Relaxed surfaces of KMo2O4F5 (Pnma)

Miller indices refer to the conventional cell with roughly a = 7.7 Å, b = 14.8 Å, c = 6.2 Å. A slab's termination, or an adsorbate's site, needn't be the most stable one. Unless it was free, the lattice is the bulk crystal's, which may come from another functional.

A (031) slab (60 F, 12 K, 24 Mo and 48 O atoms), relaxed in r2SCAN+rVV10 with the first 72 atoms held:
144
Lattice="7.6244 0 0 0 23.7863 0 0 0 29.5036" pbc="T T F"
O 6.523 5.689 12.114
O 4.913 17.582 12.114
O 2.855 2.047 12.515
Mo 1.177 2.471 12.508
Mo 4.989 2.514 12.472
O 0.958 13.94 12.515
Mo 2.635 14.364 12.508
Mo 6.447 14.407 12.472
F 2.598 8.765 12.592
F 1.214 20.659 12.592
K 4.538 10.642 12.844
K 0.726 10.723 12.778
K 6.898 22.535 12.844
K 3.086 22.616 12.778
F 5.026 0.706 13.03
F 6.41 12.599 13.03
Mo 2.635 6.957 13.15
Mo 6.447 7.001 13.114
O 4.77 7.425 13.108
Mo 1.177 18.851 13.15
Mo 4.989 18.894 13.114
O 6.667 19.318 13.108
O 1.101 3.783 13.508
O 2.711 15.676 13.508
F 0.51 1.153 13.645
O 0.958 6.865 13.563
F 3.302 13.046 13.645
O 2.855 18.758 13.563
O 4.913 3.227 13.961
O 6.523 15.12 13.961
F 3.302 5.576 14.208
F 0.51 17.469 14.208
F 6.775 8.679 14.441
F 4.662 20.572 14.441
F 2.598 10.507 14.733
F 1.214 22.4 14.733
F 6.41 6.087 14.771
F 5.026 17.98 14.771
F 2.963 7.914 15.063
F 0.85 19.807 15.063
F 7.114 11.018 15.295
F 4.323 22.911 15.295
O 2.711 1.473 15.543
O 1.101 13.367 15.543
F 7.114 3.547 15.858
O 4.77 9.729 15.94
F 4.323 15.44 15.858
O 6.667 21.622 15.94
O 6.523 0.917 15.995
O 4.913 12.81 15.995
O 0.958 9.169 16.396
Mo 2.635 9.592 16.389
Mo 6.447 9.636 16.354
O 2.855 21.062 16.396
Mo 1.177 21.486 16.389
Mo 4.989 21.529 16.354
F 2.598 3.994 16.474
F 1.214 15.887 16.474
K 4.538 5.871 16.725
K 0.726 5.951 16.66
K 3.086 17.845 16.66
K 6.898 17.764 16.725
F 6.41 7.828 16.911
F 5.026 19.721 16.911
Mo 2.635 2.186 17.031
Mo 6.447 2.23 16.996
O 4.77 2.653 16.989
Mo 1.177 14.079 17.031
Mo 4.989 14.123 16.996
O 6.667 14.546 16.989
O 2.711 10.905 17.39
O 1.101 22.798 17.39
O 2.723 10.866 7.826
O 1.09 22.759 7.826
F 4.315 1.123 8.065
F 7.122 13.016 8.065
O 6.538 10.379 8.259
O 4.899 22.272 8.259
F 1.268 1.529 8.673
F 2.544 13.422 8.673
O 6.682 0.227 9.235
K 3.156 3.284 9.16
O 4.755 12.12 9.235
K 0.657 15.177 9.16
Mo 2.637 11.643 9.3
Mo 6.447 11.714 9.256
Mo 1.175 23.537 9.3
Mo 4.99 23.607 9.256
O 0.943 11.523 9.736
O 2.869 23.416 9.736
F 3.319 10.261 10.392
F 0.494 22.154 10.392
F 4.607 1.505 10.566
F 6.83 13.398 10.566
F 1.213 3.376 10.849
F 2.599 15.269 10.849
F 6.371 10.811 10.937
F 5.066 22.704 10.937
F 0.868 0.736 11.197
F 2.944 12.629 11.197
F 4.323 3.92 11.409
F 7.114 15.813 11.409
O 2.708 6.248 11.637
O 1.104 18.141 11.637
F 7.115 8.324 11.952
F 4.321 20.217 11.952
O 6.675 2.588 12.064
O 4.761 14.481 12.064
O 0.949 2.113 17.44
O 2.863 14.006 17.44
F 3.303 8.269 17.551
F 0.509 20.163 17.551
O 6.52 10.346 17.867
O 4.916 22.239 17.867
F 3.302 0.78 18.094
F 0.511 12.673 18.094
F 6.757 3.964 18.307
F 4.68 15.857 18.307
F 2.559 5.782 18.567
F 1.254 17.676 18.567
F 6.411 1.324 18.654
F 5.026 13.217 18.654
F 3.017 3.195 18.937
F 0.795 15.088 18.937
F 7.131 6.333 19.112
F 4.306 18.226 19.112
O 4.755 5.07 19.767
O 6.682 16.963 19.767
Mo 2.635 4.879 20.248
Mo 6.45 4.95 20.203
Mo 1.177 16.773 20.248
Mo 4.987 16.843 20.203
K 4.469 1.416 20.343
O 0.943 4.474 20.268
K 6.968 13.31 20.343
O 2.87 16.367 20.268
F 6.356 3.171 20.83
F 5.08 15.064 20.83
O 2.726 6.214 21.245
O 1.087 18.107 21.245
F 3.31 3.577 21.438
F 0.502 15.47 21.438
O 6.535 5.728 21.678
O 4.902 17.621 21.678

A (021) slab (60 F, 12 K, 24 Mo and 48 O atoms), relaxed in r2SCAN+rVV10 with the first 88 atoms held:
144
Lattice="7.6244 0 0 0 19.4069 0 0 0 32.8993" pbc="T T F"
F 2.598 7.944 12.421
F 6.775 6.095 12.5
F 4.323 13.003 12.537
O 1.101 1.112 12.566
O 1.101 10.908 12.643
F 5.026 17.408 12.713
K 3.086 15.519 12.841
F 3.302 3.008 12.893
F 7.114 8.558 12.87
K 6.898 15.453 12.922
O 4.913 0.657 13.121
F 1.214 13.564 13.051
O 4.913 10.454 13.197
F 0.51 17.969 13.226
F 6.41 3.622 13.343
F 2.963 5.47 13.263
O 4.77 7.424 13.76
O 6.667 12.354 13.824
Mo 4.989 11.94 13.915
Mo 1.177 11.904 13.959
Mo 2.635 7.38 14.227
Mo 6.447 7.415 14.183
O 0.958 6.966 14.318
O 2.855 11.896 14.382
F 1.214 15.698 14.8
F 7.114 1.35 14.916
O 2.711 8.866 14.945
F 4.662 13.849 14.879
O 2.711 18.662 15.021
F 6.41 5.755 15.091
K 0.726 3.867 15.22
F 4.323 16.312 15.249
K 4.538 3.8 15.301
F 0.51 10.762 15.272
F 2.598 1.911 15.429
O 6.523 8.411 15.499
F 3.302 6.316 15.605
F 0.85 13.224 15.642
O 6.523 18.208 15.576
F 5.026 11.376 15.721
O 6.667 15.178 16.138
O 4.77 0.701 16.202
Mo 2.635 0.251 16.337
Mo 6.447 0.287 16.294
Mo 1.177 15.134 16.605
Mo 4.989 15.169 16.562
O 2.855 14.72 16.697
O 0.958 0.243 16.761
F 2.598 4.045 17.178
F 6.775 2.196 17.258
F 4.323 9.104 17.294
O 1.101 16.62 17.323
O 1.101 7.01 17.4
F 5.026 13.51 17.47
F 7.114 4.659 17.627
K 3.086 11.621 17.599
K 6.898 11.554 17.679
F 3.302 18.516 17.651
F 1.214 9.665 17.808
O 4.913 16.165 17.878
F 2.963 1.572 18.02
O 4.913 6.555 17.954
F 0.51 14.07 17.983
F 6.41 19.13 18.1
O 4.77 3.525 18.517
O 6.667 8.455 18.581
Mo 1.177 8.005 18.716
Mo 4.989 8.041 18.672
Mo 6.447 3.517 18.941
Mo 2.635 3.481 18.984
O 0.958 3.067 19.075
O 2.855 7.997 19.14
F 4.662 9.951 19.636
F 1.214 11.799 19.557
O 2.711 4.967 19.702
F 7.114 16.858 19.673
F 6.41 1.857 19.849
O 2.711 14.764 19.779
F 0.51 6.863 20.029
F 4.323 12.413 20.006
K 0.726 19.375 19.977
K 4.538 19.308 20.058
F 2.598 17.419 20.186
O 6.523 4.512 20.257
O 6.523 14.309 20.333
F 3.302 2.418 20.362
F 0.85 9.326 20.399
F 5.026 7.477 20.478
F 4.319 16.803 7.759
O 1.112 14.643 7.964
F 1.262 17.321 8.268
K 3.153 19.124 8.431
O 4.879 14.257 8.482
O 6.687 16.14 9.073
Mo 1.18 15.707 9.249
Mo 4.992 15.764 9.189
O 2.873 15.697 9.705
F 1.193 0.178 10.021
F 7.107 5.264 10.108
F 4.639 17.684 10.123
O 2.643 3.113 10.254
F 4.348 0.822 10.458
F 2.604 5.783 10.611
F 0.501 14.575 10.596
O 6.624 2.696 10.793
K 0.666 7.552 10.797
F 0.852 17.064 10.897
F 5.069 15.222 11.015
O 4.762 4.528 11.403
O 6.68 19.049 11.381
Mo 6.465 4.187 11.53
Mo 2.634 4.152 11.567
Mo 1.165 19.027 11.823
Mo 4.99 19.062 11.79
O 2.866 18.603 11.896
O 0.949 4.19 12.035
O 6.676 11.231 20.864
O 4.758 16.225 21.003
Mo 2.634 15.765 21.11
Mo 6.459 15.801 21.076
Mo 4.991 11.269 21.333
Mo 1.159 11.234 21.37
O 2.862 10.893 21.496
O 0.944 15.779 21.518
F 2.555 0.199 21.884
F 6.772 17.764 22.003
K 6.958 7.869 22.102
O 1 12.725 22.107
F 7.123 0.846 22.304
F 5.02 9.638 22.288
F 3.277 14.599 22.441
O 4.982 12.308 22.645
F 0.517 10.157 22.791
F 2.986 17.144 22.776
F 6.432 15.243 22.879
O 4.751 19.13 23.194
Mo 2.633 19.063 23.711
Mo 6.445 19.121 23.65
O 0.938 18.688 23.826
O 2.745 1.164 24.417
K 4.471 15.704 24.469
F 6.363 17.507 24.632
O 6.512 0.778 24.935
F 3.306 18.025 25.141

A (011) slab (40 F, 8 K, 16 Mo and 32 O atoms), relaxed in r2SCAN+rVV10 with the first 40 atoms held:
96
Lattice="7.6244 0 0 0 16.2213 0 0 0 27.0395" pbc="T T F"
Mo 4.989 2.5 11.44
Mo 6.447 10.61 11.44
Mo 1.177 2.478 11.492
F 3.302 6.018 11.499
Mo 2.635 10.589 11.492
F 0.51 14.129 11.499
O 2.855 2.109 11.7
O 1.101 4.109 11.742
F 6.41 6.737 11.748
O 0.958 10.22 11.7
O 2.711 12.22 11.742
F 5.026 14.847 11.748
O 4.913 3.838 12.406
O 6.523 11.948 12.406
F 5.026 1.179 12.795
F 6.41 9.29 12.795
F 0.51 1.866 13.121
F 3.302 9.976 13.121
K 0.726 7.521 13.471
K 3.086 15.632 13.471
K 4.538 7.482 13.568
K 6.898 15.592 13.568
F 7.114 5.027 13.919
F 4.323 13.137 13.919
F 2.598 5.714 14.245
F 1.214 13.824 14.245
O 2.711 3.055 14.634
O 1.101 11.166 14.634
F 1.214 0.156 15.291
O 6.523 2.783 15.297
O 4.77 4.783 15.339
F 2.598 8.267 15.291
O 4.913 10.894 15.297
O 6.667 12.894 15.339
F 4.323 0.874 15.541
Mo 6.447 4.414 15.548
F 7.114 8.985 15.541
Mo 4.989 12.525 15.548
Mo 2.635 4.393 15.6
Mo 1.177 12.504 15.6
K 3.145 1.63 8.2
F 7.111 7.341 8.17
K 0.667 9.741 8.2
F 4.325 15.451 8.17
F 2.603 7.997 8.499
F 1.209 16.107 8.499
O 2.656 5.341 8.931
O 1.156 13.451 8.931
F 1.212 2.51 9.6
O 6.622 5.091 9.584
O 4.769 7.029 9.622
F 2.6 10.621 9.6
O 4.814 13.201 9.584
O 6.668 15.14 9.622
F 4.33 3.246 9.837
Mo 6.469 6.733 9.849
F 7.107 11.357 9.837
Mo 4.968 14.844 9.849
Mo 2.639 6.713 9.891
Mo 1.173 14.824 9.891
F 4.634 0.726 10.21
F 6.802 8.837 10.21
O 0.953 6.879 10.327
O 2.859 14.989 10.327
O 6.675 2.377 11.048
O 4.762 10.488 11.048
F 0.837 0.36 11.109
F 2.975 8.471 11.109
F 6.787 6.533 15.931
F 4.65 14.643 15.931
O 0.95 4.515 15.992
O 2.863 12.626 15.992
O 6.671 0.014 16.712
O 4.765 8.125 16.712
F 2.99 6.166 16.83
F 0.822 14.277 16.83
Mo 4.986 0.179 17.149
Mo 6.451 8.29 17.149
Mo 1.156 0.159 17.19
F 3.295 3.646 17.202
Mo 2.657 8.27 17.19
F 0.518 11.757 17.202
F 6.413 4.383 17.44
O 0.956 7.974 17.417
F 5.024 12.493 17.44
O 2.856 16.084 17.417
O 1.002 1.802 17.456
O 2.81 9.912 17.456
O 4.968 1.552 18.108
O 6.469 9.662 18.108
F 6.415 7.006 18.54
F 5.021 15.117 18.54
K 4.479 5.262 18.839
K 6.958 13.373 18.839
F 3.299 7.663 18.869
F 0.513 15.773 18.869

A (010) slab (40 F, 8 K, 16 Mo and 32 O atoms), relaxed in r2SCAN+rVV10 with the first 52 atoms held:
96
Lattice="6.1508 0 0 0 7.6244 0 0 0 45.4594" pbc="T T F"
O 4.255 2.711 15.164
O 4.972 6.523 15.164
O 1.179 1.101 15.285
O 1.896 4.913 15.285
F 3.306 0.51 16.838
F 5.921 4.323 16.838
Mo 1.566 1.177 16.889
Mo 1.51 4.989 16.889
O 1.899 2.855 17.151
O 1.177 6.667 17.151
F 5.962 1.214 17.598
F 3.264 5.026 17.598
F 2.031 0.85 18.977
K 4.561 3.086 18.977
F 1.045 4.662 18.977
K 4.665 6.898 18.977
F 5.962 1.214 20.357
F 3.264 5.026 20.357
O 1.899 2.855 20.803
O 1.177 6.667 20.803
F 3.306 0.51 21.116
Mo 1.566 1.177 21.065
F 5.921 4.323 21.116
Mo 1.51 4.989 21.065
O 1.179 1.101 22.669
O 1.896 4.913 22.669
O 4.255 2.711 22.79
O 4.972 6.523 22.79
F 0.23 3.302 24.343
F 2.845 7.114 24.343
Mo 4.641 2.635 24.394
Mo 4.585 6.447 24.394
O 4.974 0.958 24.656
O 4.252 4.77 24.656
F 2.887 2.598 25.103
F 0.189 6.41 25.103
K 1.486 0.726 26.482
F 5.106 2.963 26.482
K 1.59 4.538 26.482
F 4.12 6.775 26.482
F 2.887 2.598 27.862
F 0.189 6.41 27.862
O 4.974 0.958 28.308
O 4.252 4.77 28.308
Mo 4.641 2.635 28.57
F 0.23 3.302 28.621
Mo 4.585 6.447 28.57
F 2.845 7.114 28.621
O 4.255 2.711 30.174
O 4.972 6.523 30.174
O 1.179 1.101 30.295
O 1.896 4.913 30.295
O 4.248 2.713 7.771
O 4.978 6.525 7.771
F 0.243 3.358 9.306
F 2.832 7.17 9.306
Mo 4.655 2.649 9.382
Mo 4.571 6.462 9.382
O 5.038 0.959 9.651
O 4.188 4.771 9.651
F 2.9 2.548 10.12
F 0.176 6.361 10.12
K 1.459 0.707 11.506
F 5.15 2.994 11.473
K 1.616 4.519 11.506
F 4.076 6.806 11.473
F 2.892 2.555 12.834
F 0.183 6.367 12.834
O 5.02 0.95 13.275
O 4.206 4.763 13.275
Mo 4.657 2.639 13.546
Mo 4.569 6.451 13.546
F 0.244 3.338 13.631
F 2.832 7.15 13.631
F 3.319 0.474 31.829
F 5.907 4.286 31.829
Mo 1.581 1.173 31.913
Mo 1.494 4.985 31.913
O 1.945 2.862 32.185
O 1.13 6.674 32.185
F 5.968 1.257 32.625
F 3.258 5.069 32.625
F 2.075 0.818 33.987
K 4.535 3.106 33.954
F 1.001 4.63 33.987
K 4.691 6.918 33.954
F 5.975 1.264 35.339
F 3.251 5.076 35.339
O 1.963 2.853 35.809
O 1.113 6.665 35.809
Mo 1.579 1.163 36.077
Mo 1.496 4.975 36.077
F 3.319 0.454 36.153
F 5.907 4.267 36.153
O 1.172 1.099 37.689
O 1.903 4.912 37.689
